Relaxed crystal structures

NaLi2VO4 (I-42m), relaxed in r2SCAN+U:
{"group": "I-42m", "cell": {"a": 4.98, "c": 7.273}, "sites": [["V", "2a", 0, 0, 0], ["Na", "2b", 0, 0, 0.5], ["Li", "4d", 0, 0.5, 0.25], ["O", "8i", 0.2005, 0.2005, 0.1339]]}

LiMgVO4 (I-4), relaxed in r2SCAN+U:
{"group": "I-4", "cell": {"a": 4.434, "c": 9.257}, "sites": [["V", "2a", 0, 0, 0], ["Li", "2b", 0, 0, 0.5], ["Mg", "2c", 0, 0.5, 0.25], ["O", "8g", 0.1995, 0.2459, 0.1061]]}

LiMgVO4 (R-3), relaxed in r2SCAN+U:
{"group": "R-3", "cell": {"a": 14.163, "c": 9.456}, "sites": [["Li", "18f", 0.0192, 0.2057, 0.0804], ["Mg", "18f", 0.0196, 0.2165, 0.412], ["V", "18f", 0.2139, 0.1958, 0.2484], ["O", "18f", 0.1054, 0.2182, 0.2501], ["O", "18f", 0.3292, 0.3213, 0.2483], ["O", "18f", 0.2086, 0.1248, 0.4047], ["O", "18f", 0.2079, 0.1261, 0.1037]]}

LiBeVO4 (I-4), relaxed in r2SCANh:
{"group": "I-4", "cell": {"a": 4.482, "c": 7.606}, "sites": [["V", "2a", 0, 0, 0], ["Li", "2b", 0, 0, 0.5], ["Be", "2c", 0, 0.5, 0.25], ["O", "8g", 0.1732, 0.2656, 0.1235]]}
